Relaxed crystal structures

CaYbNi4 (F-43m), relaxed in r2SCAN:
{"group": "F-43m", "cell": {"a": 7.087}, "sites": [["Ca", "4a", 0, 0, 0], ["Ni", "16e", 0.6247, 0.6247, 0.6247], ["Yb", "4c", 0.25, 0.25, 0.25]]}

AcMgNi4 (F-43m), relaxed in r2SCAN:
{"group": "F-43m", "cell": {"a": 7.195}, "sites": [["Ac", "4a", 0, 0, 0], ["Ni", "16e", 0.6226, 0.6226, 0.6226], ["Mg", "4c", 0.25, 0.25, 0.25]]}

LaNi4Cd (F-43m), relaxed in r2SCAN:
{"group": "F-43m", "cell": {"a": 7.124}, "sites": [["La", "4a", 0, 0, 0], ["Ni", "16e", 0.6232, 0.6232, 0.6232], ["Cd", "4c", 0.25, 0.25, 0.25]]}

CaLaNi4 (F-43m), relaxed in r2SCAN:
{"group": "F-43m", "cell": {"a": 7.207}, "sites": [["La", "4a", 0, 0, 0], ["Ni", "16e", 0.6244, 0.6244, 0.6244], ["Ca", "4c", 0.25, 0.25, 0.25]]}

LaEuNi4 (F-43m), relaxed in r2SCAN:
{"group": "F-43m", "cell": {"a": 7.25}, "sites": [["La", "4a", 0, 0, 0], ["Ni", "16e", 0.6247, 0.6247, 0.6247], ["Eu", "4c", 0.25, 0.25, 0.25]]}

NdEuNi4 (F-43m), relaxed in r2SCAN:
{"group": "F-43m", "cell": {"a": 7.229}, "sites": [["Nd", "4a", 0, 0, 0], ["Ni", "16e", 0.6248, 0.6248, 0.6248], ["Eu", "4c", 0.25, 0.25, 0.25]]}

CaYNi4 (R-3m), relaxed in r2SCAN:
{"group": "R-3m", "cell": {"a": 5.04, "c": 24.665}, "sites": [["Ca", "6c", 0, 0, 0.184], ["Y", "6c", 0, 0, 0.3095], ["Ni", "3a", 0, 0, 0], ["Ni", "3b", 0, 0, 0.5], ["Ni", "18h", 0.4972, 0.5028, 0.2521]]}

CaYNi4 (Immm), relaxed in r2SCAN:
{"group": "Immm", "cell": {"a": 3.893, "b": 6.775, "c": 7.866}, "sites": [["Ca", "2a", 0, 0, 0], ["Y", "2c", 0.5, 0.5, 0], ["Ni", "8l", 0, 0.3337, 0.2469]]}
